Relaxed structures: P63/mmc GaSe(0001) on I41/amd ScVO4(101)

7 cells of GaSe(0001) on 3 of ScVO4(101), with [1-100] along [010]; the film is strained by +4.1% and +4.1% in the plane and −2.2% along its normal. The learned potential PET-MAD placed the film on the substrate, for up to three pairs of terminations. DFT then relaxed up to 6 Å on each side of the interface, with the rest of the substrate held and the rest of the film rigid, and the same atoms of each slab alone.

The interface (42 Ga, 96 O, 24 Sc, 42 Se and 24 V atoms), relaxed in r2SCAN+rVV10:
228
Lattice="-4.0377 5.4402 0 -8.976 -10.8804 0 0 0 53.76" pbc="T T F"
O -9.092 -8.463 7.042
O -10.742 -6.25 7.045
O -7.446 -3.023 7.042
O -9.096 -0.809 7.045
O -3.412 -0.809 7.045
O -5.799 2.417 7.042
Sc -11.709 -4.469 7.287
Sc -6.025 -4.469 7.287
Sc -4.379 0.971 7.287
O -7.74 -5.741 7.557
O -6.094 -0.301 7.557
O -0.411 -0.3 7.557
O -10.142 -3.311 7.74
O -4.458 -3.311 7.74
O -2.812 2.129 7.74
V -10.408 -7.723 7.81
V -8.761 -2.283 7.81
V -3.078 -2.283 7.81
V -7.638 -5.667 9.202
V -5.992 -0.227 9.202
V -0.308 -0.227 9.202
O -11.915 -4.625 9.293
O -6.231 -4.625 9.293
O -4.585 0.815 9.293
O -10.268 -7.62 9.542
O -8.622 -2.18 9.542
O -2.938 -2.18 9.542
O -7.46 -7.181 9.955
O -9.034 -5.056 9.956
O -5.814 -1.741 9.955
O -7.388 0.384 9.956
O -1.704 0.384 9.956
O -4.168 3.7 9.955
Sc -10.405 -3.502 10.267
Sc -4.721 -3.502 10.267
Sc -3.075 1.938 10.267
Sc -9.296 -6.899 11.369
Sc -7.65 -1.459 11.369
Sc -1.967 -1.459 11.369
O -8.277 -8.72 11.74
O -10.744 -5.398 11.74
O -5.06 -5.398 11.74
O -6.631 -3.28 11.74
O -3.414 0.042 11.74
O -4.985 2.161 11.74
O -9.463 -2.805 11.97
O -3.779 -2.805 11.97
O -2.133 2.635 11.97
O -7.797 -5.787 12.457
V -12.113 -4.772 12.523
V -6.429 -4.772 12.523
O -6.151 -0.347 12.457
O -0.468 -0.347 12.457
V -4.783 0.668 12.523
V -10.917 -8.103 13.658
O -9.549 -7.087 13.724
V -9.271 -2.662 13.658
V -3.587 -2.663 13.658
O -7.903 -1.647 13.724
O -2.219 -1.647 13.724
O -11.921 -4.629 14.211
O -6.237 -4.629 14.211
O -4.591 0.811 14.211
O -6.602 -7.488 14.469
O -9.079 -4.15 14.469
O -4.955 -2.048 14.469
O -7.433 1.29 14.469
O -1.749 1.29 14.469
O -3.309 3.392 14.469
Sc -8.075 -5.994 14.793
Sc -6.429 -0.553 14.793
Sc -0.746 -0.553 14.793
Sc -10.917 -3.884 15.928
Sc -5.234 -3.884 15.928
Sc -3.587 1.556 15.928
O -8.353 -7.829 16.252
O -9.913 -5.728 16.252
O -6.707 -2.389 16.252
O -8.267 -0.288 16.252
O -2.583 -0.288 16.252
O -5.061 3.051 16.252
O -12.755 -5.248 16.51
O -7.071 -5.248 16.51
O -5.425 0.192 16.51
O -9.443 -2.79 16.998
O -3.76 -2.79 16.998
O -2.114 2.65 16.998
V -9.722 -7.215 17.064
V -8.075 -1.775 17.064
V -2.392 -1.775 17.064
V -12.563 -5.106 18.199
V -6.88 -5.106 18.199
V -5.234 0.334 18.199
O -11.195 -4.091 18.265
O -5.511 -4.091 18.265
O -3.865 1.35 18.265
O -9.563 -7.098 18.766
O -7.919 -1.659 18.769
O -2.229 -1.654 18.765
O -6.697 -6.602 18.982
O -8.259 -4.497 18.982
O -5.046 -1.163 18.981
O -6.613 0.948 18.979
O -0.927 0.952 18.975
O -3.394 4.277 18.975
Sc -4.031 -2.992 19.349
Sc -9.702 -2.982 19.369
Sc -2.364 2.464 19.37
Sc -8.573 -6.363 20.415
Sc -1.246 -0.923 20.442
Sc -6.94 -0.933 20.455
O -7.499 -8.132 20.79
O -9.956 -4.823 20.79
O -4.306 -4.843 20.766
O -5.883 -2.719 20.767
O -2.624 0.629 20.76
O -4.196 2.749 20.759
O -3.095 -2.296 21.15
O -10.328 -7.666 21.188
O -8.746 -2.272 21.176
O -12.753 -5.245 21.41
O -5.426 0.195 21.424
O -7.097 -5.268 21.465
V -11.357 -4.21 21.541
V -5.692 -4.225 21.538
V -4.024 1.234 21.513
O -1.523 -1.128 22.844
V -10.235 -7.596 22.921
V -2.908 -2.156 22.855
V -8.569 -2.142 22.892
O -7.179 -1.109 22.912
O -8.866 -6.58 23.141
O -11.282 -4.154 23.194
O -5.562 -4.13 23.186
O -3.911 1.319 23.157
Sc -12.998 -5.427 23.45
Sc -7.282 -5.407 23.512
Sc -5.623 0.05 23.456
O -9.959 -9.108 23.645
O -11.604 -6.892 23.641
O -5.847 -6.859 23.677
O -8.256 -3.612 23.674
O -4.204 -1.404 23.654
O -6.603 1.827 23.658
Se -10.7 -3.708 26.343
Se -10.235 -7.579 26.424
Se -3.997 -2.941 26.38
Se -7.534 -1.365 26.388
Se -0.798 -0.595 26.4
Se -4.447 0.918 26.39
Se -7.112 -5.278 26.471
Ga -2.167 1.231 27.449
Ga -5.803 2.732 27.45
Ga -8.008 -7.398 27.501
Ga -11.548 -5.758 27.494
Ga -4.815 -4.996 27.487
Ga -8.491 -3.424 27.454
Ga -5.31 -1.155 27.513
Ga -8.002 -7.339 29.928
Ga -11.599 -5.777 29.924
Ga -4.869 -5.009 29.921
Ga -8.458 -3.446 29.904
Ga -5.316 -1.12 29.935
Ga -2.18 1.208 29.904
Ga -5.761 2.772 29.904
Se -10.252 -7.596 31.003
Se -7.11 -5.264 31.003
Se -10.7 -3.71 31.003
Se -3.969 -2.933 31.003
Se -7.559 -1.378 31.003
Se -0.828 -0.601 31.003
Se -4.417 0.953 31.003
Se -8.005 -7.336 34.21
Se -11.595 -5.781 34.21
Se -4.864 -5.004 34.21
Se -8.454 -3.45 34.21
Se -5.312 -1.118 34.21
Se -2.171 1.213 34.21
Se -5.76 2.768 34.21
Ga -10.248 -7.596 35.306
Ga -7.107 -5.264 35.306
Ga -10.697 -3.71 35.306
Ga -3.966 -2.933 35.306
Ga -7.555 -1.378 35.306
Ga -0.824 -0.601 35.306
Ga -4.414 0.953 35.306
Ga -10.251 -7.595 37.744
Ga -7.109 -5.264 37.744
Ga -10.699 -3.709 37.744
Ga -3.968 -2.932 37.744
Ga -7.557 -1.378 37.744
Ga -0.826 -0.601 37.744
Ga -4.416 0.954 37.744
Se -8.006 -7.336 38.837
Se -11.595 -5.781 38.837
Se -4.864 -5.004 38.837
Se -8.454 -3.45 38.837
Se -5.313 -1.118 38.837
Se -2.171 1.213 38.837
Se -5.761 2.768 38.837
Se -10.251 -7.591 42.049
Se -7.11 -5.259 42.049
Se -10.699 -3.705 42.049
Se -3.968 -2.928 42.049
Se -7.558 -1.373 42.049
Se -0.827 -0.596 42.049
Se -4.417 0.958 42.049
Ga -8.007 -7.332 43.141
Ga -11.597 -5.777 43.141
Ga -4.866 -5 43.141
Ga -8.455 -3.446 43.141
Ga -5.314 -1.114 43.141
Ga -2.172 1.217 43.141
Ga -5.762 2.772 43.141
Ga -8.009 -7.336 45.587
Ga -11.598 -5.781 45.587
Ga -4.867 -5.004 45.587
Ga -8.457 -3.45 45.587
Ga -5.316 -1.118 45.587
Ga -2.174 1.213 45.587
Ga -5.764 2.767 45.587
Se -10.251 -7.594 46.683
Se -7.11 -5.263 46.683
Se -10.699 -3.708 46.683
Se -3.968 -2.931 46.683
Se -7.558 -1.377 46.683
Se -0.827 -0.6 46.683
Se -4.417 0.955 46.683

The strained slab of P63/mmc GaSe(0001) alone (42 Ga and 42 Se atoms), relaxed in r2SCAN+rVV10:
84
Lattice="-4.0377 5.4402 0 -8.976 -10.8804 0 0 0 33.6" pbc="T T F"
Se -10.25 -7.595 6.642
Se -7.109 -5.264 6.642
Se -10.699 -3.709 6.642
Se -3.968 -2.932 6.642
Se -7.557 -1.378 6.642
Se -0.826 -0.601 6.642
Se -4.416 0.954 6.642
Ga -8.008 -7.336 7.739
Ga -11.598 -5.782 7.739
Ga -4.867 -5.005 7.739
Ga -8.456 -3.451 7.739
Ga -5.315 -1.119 7.739
Ga -2.174 1.212 7.739
Ga -5.763 2.767 7.739
Ga -8.007 -7.332 10.184
Ga -11.596 -5.778 10.184
Ga -4.865 -5.001 10.184
Ga -8.455 -3.446 10.184
Ga -5.313 -1.115 10.184
Ga -2.172 1.217 10.184
Ga -5.762 2.771 10.184
Se -10.25 -7.591 11.278
Se -7.109 -5.26 11.278
Se -10.699 -3.705 11.278
Se -3.968 -2.928 11.278
Se -7.557 -1.374 11.278
Se -0.826 -0.596 11.278
Se -4.416 0.958 11.278
Se -8.004 -7.331 14.484
Se -11.594 -5.776 14.484
Se -4.863 -4.999 14.484
Se -8.452 -3.445 14.484
Se -5.311 -1.113 14.484
Se -2.17 1.218 14.484
Se -5.759 2.772 14.484
Ga -10.247 -7.591 15.58
Ga -7.106 -5.259 15.58
Ga -10.695 -3.705 15.58
Ga -3.965 -2.928 15.58
Ga -7.554 -1.373 15.58
Ga -0.823 -0.596 15.58
Ga -4.413 0.958 15.58
Ga -10.249 -7.59 18.019
Ga -7.108 -5.259 18.019
Ga -10.697 -3.705 18.019
Ga -3.966 -2.927 18.019
Ga -7.556 -1.373 18.019
Ga -0.825 -0.596 18.019
Ga -4.415 0.959 18.019
Se -8.005 -7.331 19.112
Se -11.594 -5.777 19.112
Se -4.863 -4.999 19.112
Se -8.453 -3.445 19.112
Se -5.311 -1.113 19.112
Se -2.17 1.218 19.112
Se -5.76 2.772 19.112
Se -10.25 -7.586 22.323
Se -7.109 -5.255 22.323
Se -10.698 -3.7 22.323
Se -3.967 -2.923 22.323
Se -7.557 -1.369 22.323
Se -0.826 -0.592 22.323
Se -4.415 0.963 22.323
Ga -8.006 -7.327 23.415
Ga -11.595 -5.772 23.415
Ga -4.864 -4.995 23.415
Ga -8.454 -3.441 23.415
Ga -5.312 -1.109 23.415
Ga -2.171 1.222 23.415
Ga -5.761 2.776 23.415
Ga -8.007 -7.331 25.862
Ga -11.597 -5.777 25.862
Ga -4.866 -5 25.862
Ga -8.456 -3.445 25.862
Ga -5.314 -1.114 25.862
Ga -2.173 1.218 25.862
Ga -5.762 2.772 25.862
Se -10.25 -7.59 26.958
Se -7.109 -5.258 26.958
Se -10.698 -3.704 26.958
Se -3.967 -2.926 26.958
Se -7.557 -1.372 26.958
Se -0.826 -0.595 26.958
Se -4.415 0.959 26.958
